Relaxed structures from a DFT study of these cases:
- a (111) superlattice of rock-salt MgO and BeO; 5 and 1 cation planes in turn, stress-free
- wurtzite BeO; stress-free

They can include metastable forms, forms that only their symmetry keeps from distorting, and reference structures, such as a clean host or a free molecule. Many lattices were held, and may come from another functional. Learned potentials proposed many of the starting structures, and made any amorphous part.

A crystal, started in the rock salt structure (BeMg5O6), relaxed in PBEsol with the lattice free:
{"group": "P-1", "cell": {"a": 2.919, "b": 5.194, "c": 14.444, "alpha": 92.98, "beta": 95.8, "gamma": 90.0}, "sites": [["Be", "2i", 0.0148, 0.6953, 0.5294], ["Mg", "2i", 0.0778, 0.0486, 0.6556], ["Mg", "2i", 0.1655, 0.3941, 0.831], ["Mg", "2i", 0.2498, 0.7501, 0.9997], ["Mg", "2i", 0.3353, 0.1054, 0.1706], ["Mg", "2i", 0.4178, 0.4647, 0.3356], ["O", "2i", 0.0389, 0.3884, 0.5778], ["O", "2i", 0.1235, 0.7166, 0.747], ["O", "2i", 0.2075, 0.0729, 0.9149], ["O", "2i", 0.2924, 0.4287, 0.0847], ["O", "2i", 0.3782, 0.7848, 0.2564], ["O", "2i", 0.4615, 0.1693, 0.423]]}

A crystal, started in the rock salt structure (BeMg5O6), relaxed in r2SCAN+rVV10 with the lattice free:
{"group": "P-1", "cell": {"a": 2.904, "b": 5.164, "c": 14.372, "alpha": 92.97, "beta": 95.8, "gamma": 90.0}, "sites": [["Be", "2i", 0.0144, 0.6978, 0.5287], ["Mg", "2i", 0.0782, 0.048, 0.6562], ["Mg", "2i", 0.1656, 0.3939, 0.8311], ["Mg", "2i", 0.2499, 0.7501, 0.9997], ["Mg", "2i", 0.3351, 0.1057, 0.1705], ["Mg", "2i", 0.4177, 0.4655, 0.3356], ["O", "2i", 0.0391, 0.3865, 0.5781], ["O", "2i", 0.1236, 0.7163, 0.747], ["O", "2i", 0.2076, 0.0727, 0.915], ["O", "2i", 0.2923, 0.4287, 0.0847], ["O", "2i", 0.3779, 0.785, 0.2561], ["O", "2i", 0.4612, 0.1686, 0.4227]]}

A crystal, started in the rock salt structure (BeMg5O6), relaxed in LDA with the lattice free:
{"group": "C2/m", "cell": {"a": 28.42, "b": 2.886, "c": 5.13, "beta": 92.9}, "sites": [["Be", "4i", 0.0147, 0.5, 0.1963], ["Mg", "4i", 0.0778, 0.5, 0.5488], ["Mg", "4i", 0.0823, 0, 0.0353], ["Mg", "4i", 0.1647, 0, 0.3948], ["Mg", "4i", 0.1655, 0.5, 0.8941], ["Mg", "4i", 0.2498, 0.5, 0.2501], ["O", "4i", 0.0385, 0, 0.3316], ["O", "4i", 0.039, 0.5, 0.8883], ["O", "4i", 0.1219, 0, 0.7152], ["O", "4i", 0.1235, 0.5, 0.217], ["O", "4i", 0.2075, 0.5, 0.5729], ["O", "4i", 0.2076, 0, 0.0714]]}
